Relaxed structures: F-43m AlAs(110) on Pca21 HfO2(110)

3 cells of AlAs(110) on 2 of HfO2(110), with [1-1-2] along [1-10]; the film is strained by +4.3% and +2.6% in the plane and −1.7% along its normal. The learned potential PET-MAD placed the film on the substrate, for up to three pairs of terminations. DFT then relaxed up to 6 Å on each side of the interface, with the rest of the substrate held and the rest of the film rigid, and the same atoms of each slab alone.

The strained slab of F-43m AlAs(110) alone (27 Al and 27 As atoms), relaxed in r2SCAN+rVV10:
54
Lattice="0 7.2403 0 -10.0742 0 0 0 0 30.24" pbc="T T F"
As -4.128 0.449 7.095
As -0.77 2.86 7.095
As -7.486 5.275 7.097
Al -1.788 0.724 7.747
Al -8.502 3.139 7.748
Al -5.145 5.552 7.748
Al -4.892 1.584 9.138
Al -1.534 3.996 9.139
Al -8.25 6.409 9.142
As -7.394 1.541 9.218
As -4.037 3.957 9.219
As -0.678 6.369 9.218
As -4.056 0.373 11.17
Al -1.541 0.395 11.195
Al -8.257 2.808 11.195
As -0.698 2.785 11.17
As -7.412 5.198 11.172
Al -4.899 5.223 11.196
As -7.399 1.562 13.148
Al -4.894 1.593 13.148
As -4.041 3.976 13.148
Al -1.536 4.007 13.148
Al -8.252 6.42 13.148
As -0.683 6.389 13.148
As -4.041 0.355 15.117
Al -1.536 0.386 15.117
Al -8.252 2.8 15.117
As -0.683 2.769 15.117
As -7.399 5.182 15.117
Al -4.894 5.213 15.117
As -7.399 1.562 17.087
Al -4.894 1.593 17.087
As -4.041 3.976 17.087
Al -1.536 4.007 17.087
Al -8.252 6.42 17.087
As -0.683 6.389 17.087
Al -1.54 0.397 19.041
Al -8.257 2.81 19.041
Al -4.899 5.224 19.041
As -4.055 0.375 19.065
As -0.697 2.788 19.065
As -7.413 5.202 19.065
As -7.396 1.55 21.021
As -4.037 3.963 21.021
As -0.679 6.377 21.021
Al -4.89 1.585 21.098
Al -1.532 3.999 21.098
Al -8.248 6.412 21.098
Al -1.786 0.729 22.498
Al -8.502 3.143 22.498
Al -5.144 5.556 22.498
As -4.128 0.457 23.145
As -0.77 2.871 23.145
As -7.486 5.284 23.145

The interface (27 Al, 27 As, 40 Hf and 80 O atoms), relaxed in r2SCAN+rVV10:
174
Lattice="0 7.2403 0 -10.0742 0 0 0 0 50.4" pbc="T T F"
O -7.279 5.448 7.397
O -2.242 5.448 7.397
Hf -7.733 3.586 8.163
Hf -2.696 3.586 8.163
O -8.729 1.646 8.284
O -6.272 1.599 8.282
O -3.692 1.646 8.284
O -1.235 1.599 8.282
Hf -7.48 7.216 8.331
Hf -2.443 7.216 8.331
O -9.501 4.338 8.443
O -4.464 4.338 8.443
O -8.838 6.777 9.784
O -3.801 6.777 9.784
Hf -10.068 1.331 9.907
Hf -5.031 1.331 9.907
O -6.934 4.017 9.869
O -1.897 4.017 9.869
O -6.289 6.713 9.938
O -1.252 6.713 9.938
Hf -10.07 5.002 10.224
Hf -5.033 5.002 10.224
O -9.409 3.06 10.745
O -4.372 3.06 10.745
O -6.886 1.602 11.101
O -1.849 1.602 11.101
Hf -7.582 6.926 11.683
Hf -2.545 6.926 11.683
Hf -7.568 3.368 11.814
Hf -2.531 3.368 11.814
O -8.808 5.207 11.937
O -3.771 5.207 11.937
O -9.385 0.696 11.99
O -4.348 0.696 11.99
O -6.296 5.075 12.039
O -1.259 5.075 12.039
O -6.862 0.195 13.487
O -1.824 0.195 13.487
O -8.813 3.036 13.452
O -3.776 3.036 13.452
O -6.295 2.921 13.562
O -1.258 2.921 13.562
Hf -10.071 4.745 13.708
Hf -5.034 4.745 13.708
Hf -10.071 1.247 13.835
Hf -5.034 1.247 13.835
O -9.38 6.545 14.341
O -4.343 6.545 14.341
O -6.862 5.05 14.774
O -1.824 5.05 14.774
Hf -7.553 3.107 15.28
Hf -2.515 3.107 15.28
Hf -7.553 6.85 15.408
Hf -2.515 6.85 15.408
O -8.813 1.434 15.553
O -3.776 1.434 15.553
O -9.38 4.16 15.628
O -4.343 4.16 15.628
O -6.295 1.319 15.664
O -1.258 1.319 15.664
O -6.862 3.668 17.104
O -1.824 3.668 17.104
O -8.813 6.509 17.069
O -3.776 6.509 17.069
O -6.295 6.394 17.179
O -1.258 6.394 17.179
Hf -10.071 0.978 17.325
Hf -5.034 0.978 17.325
Hf -10.071 4.721 17.452
Hf -5.034 4.721 17.452
O -9.38 2.778 17.959
O -4.343 2.778 17.959
O -6.862 1.283 18.391
O -1.824 1.283 18.391
Hf -7.553 6.581 18.897
Hf -2.515 6.581 18.897
Hf -7.553 3.083 19.025
Hf -2.515 3.083 19.025
O -9.38 0.393 19.245
O -4.343 0.393 19.245
O -8.813 4.907 19.17
O -3.776 4.907 19.17
O -6.295 4.792 19.281
O -1.258 4.792 19.281
O -8.782 2.712 20.708
O -3.792 2.765 20.651
O -6.87 7.03 20.71
O -1.803 7.135 20.728
O -1.242 2.66 20.807
O -6.305 2.695 20.869
Hf -10.025 4.425 20.927
Hf -5.005 4.474 20.925
Hf -5.098 0.915 21.043
Hf -10.073 0.941 21.084
O -4.283 6.285 21.453
O -9.351 6.254 21.561
O -1.551 4.799 22.241
O -6.64 4.784 22.424
Hf -2.554 2.815 22.52
Hf -7.457 2.758 22.626
Hf -2.584 6.585 22.703
O -6.41 0.888 22.767
O -3.901 1.251 22.792
O -4.166 4.054 22.793
Hf -7.685 6.53 22.817
O -1.316 1.04 22.922
O -8.867 1.18 22.922
O -9.212 3.892 22.88
O -4.049 6.348 24.089
O -6.141 2.876 24.22
O -2.019 3.328 24.312
Hf -0.409 4.449 24.33
Hf -5.238 4.76 24.374
O -9.046 6.212 24.359
O -1.462 6.261 24.434
Hf -5.189 0.829 24.519
Hf -0.134 0.569 24.568
O -6.457 6.368 24.637
O -9.811 2.772 25.396
O -3.915 1.142 25.912
As -4.037 4.969 26.955
As -7.148 2.349 27.08
Al -9.606 2.46 27.149
Al -3.196 0.198 27.175
As -0.674 0.264 27.222
Al -6.32 4.553 27.687
As -0.626 3.803 28.95
Al -3.149 3.7 28.957
Al -6.445 1.306 29.145
Al -9.886 6.154 29.063
As -7.388 6.186 29.111
As -3.975 1.347 29.182
As -0.614 0.149 31.046
Al -9.881 2.553 30.99
As -3.963 4.947 30.985
Al -3.107 0.089 31.079
As -7.37 2.55 31.065
Al -6.483 4.917 31.073
Al -6.493 1.315 33.007
As -3.988 1.346 33.007
Al -3.135 3.729 33.007
As -0.63 3.76 33.007
Al -9.851 6.142 33.007
As -7.346 6.173 33.007
Al -3.135 0.109 34.976
As -0.63 0.14 34.976
Al -9.851 2.522 34.976
As -7.346 2.553 34.976
Al -6.493 4.936 34.976
As -3.988 4.967 34.976
Al -6.493 1.315 36.946
As -3.988 1.346 36.946
Al -3.135 3.729 36.946
As -0.63 3.76 36.946
Al -9.851 6.142 36.946
As -7.346 6.173 36.946
Al -3.13 0.098 38.9
As -0.615 0.12 38.924
Al -9.846 2.512 38.9
As -7.331 2.534 38.924
Al -6.488 4.925 38.9
As -3.973 4.947 38.924
As -3.991 1.359 40.88
As -0.633 3.772 40.88
As -7.349 6.185 40.88
Al -6.497 1.323 40.957
Al -3.138 3.737 40.957
Al -9.855 6.15 40.957
Al -9.601 2.179 42.357
Al -6.243 4.593 42.357
Al -2.885 7.006 42.357
As -0.543 0.038 43.004
As -7.259 2.451 43.004
As -3.901 4.865 43.004
